Relaxed surfaces of HfCa2O4 (Pbam)

Miller indices refer to the conventional cell with roughly a = 5.8 Å, b = 9.7 Å, c = 3.3 Å. A slab's termination, or an adsorbate's site, needn't be the most stable one. Unless it was free, the lattice is the bulk crystal's, which may come from another functional.

A (010) slab (4 Ca, 2 Hf and 8 O atoms), relaxed in RPBE:
14
Lattice="3.3093 0 0 0 5.8015 0 0 0 23.9454" pbc="T T F"
O 0 1.837 7.65
Ca 1.655 0.499 7.901
O 1.655 4.252 8.95
Hf 0 2.941 9.385
O 1.655 1.637 9.979
O 0 3.723 11.343
Ca 1.655 5.42 11.374
O 0 0.822 12.602
Ca 1.655 2.519 12.572
O 1.655 4.538 13.966
Hf 0 0.04 14.56
O 1.655 1.351 14.995
Ca 1.655 3.399 16.044
O 0 4.738 16.295

A (010) slab with H added as an adsorbate (8 Ca, 1 H, 4 Hf and 16 O atoms, net moment 0.7 μB), relaxed in RPBE with the first 18 atoms held:
29
Lattice="-6.6187 0 0 -3.3093 -5.8015 0 0 0 23.9454" pbc="T T F"
O -6.619 -3.965 6.4
O -3.309 -3.965 6.4
Ca -8.273 -5.303 6.651
Ca -4.964 -5.303 6.651
O -4.964 -1.55 7.7
O -1.655 -1.55 7.7
Hf -6.619 -2.861 8.135
Hf -3.309 -2.861 8.135
O -8.273 -4.165 8.729
O -4.964 -4.165 8.729
O -6.619 -2.078 10.093
O -3.309 -2.078 10.093
Ca -4.964 -0.382 10.124
Ca -1.655 -0.382 10.124
Ca -8.273 -3.283 11.322
Ca -4.964 -3.283 11.322
O -6.619 -4.979 11.352
O -3.309 -4.979 11.352
O -4.902 -1.273 12.763
O -1.717 -1.273 12.763
Hf -6.618 -5.736 13.223
Hf -3.309 -5.782 13.334
O -8.276 -4.454 13.708
O -4.963 -4.454 13.708
Ca -1.618 -2.53 14.949
Ca -5 -2.529 14.953
O -6.618 -1.105 15.014
O -3.308 -0.985 15.255
H -3.307 -0.344 15.993

A (010) slab with H added as an adsorbate (8 Ca, 1 H, 4 Hf and 16 O atoms, net moment 0.8 μB), relaxed in RPBE with the first 18 atoms held:
29
Lattice="-6.6187 0 0 -3.3093 -5.8015 0 0 0 23.9454" pbc="T T F"
O -6.619 -3.965 6.4
O -3.309 -3.965 6.4
Ca -8.273 -5.303 6.651
Ca -4.964 -5.303 6.651
O -4.964 -1.55 7.7
O -1.655 -1.55 7.7
Hf -6.619 -2.861 8.135
Hf -3.309 -2.861 8.135
O -8.273 -4.165 8.729
O -4.964 -4.165 8.729
O -6.619 -2.078 10.093
O -3.309 -2.078 10.093
Ca -4.964 -0.382 10.124
Ca -1.655 -0.382 10.124
Ca -8.273 -3.283 11.322
Ca -4.964 -3.283 11.322
O -6.619 -4.979 11.352
O -3.309 -4.979 11.352
O -4.964 -1.24 12.539
O -1.655 -1.334 12.733
Hf -6.558 -0.133 13.249
Hf -3.37 -0.133 13.249
O -4.964 -4.468 13.665
O -8.273 -4.638 13.921
H -4.964 -4.047 14.54
Ca -1.655 -2.454 15.012
O -6.626 -0.988 15.09
O -3.302 -0.989 15.09
Ca -4.964 -0.26 16.243
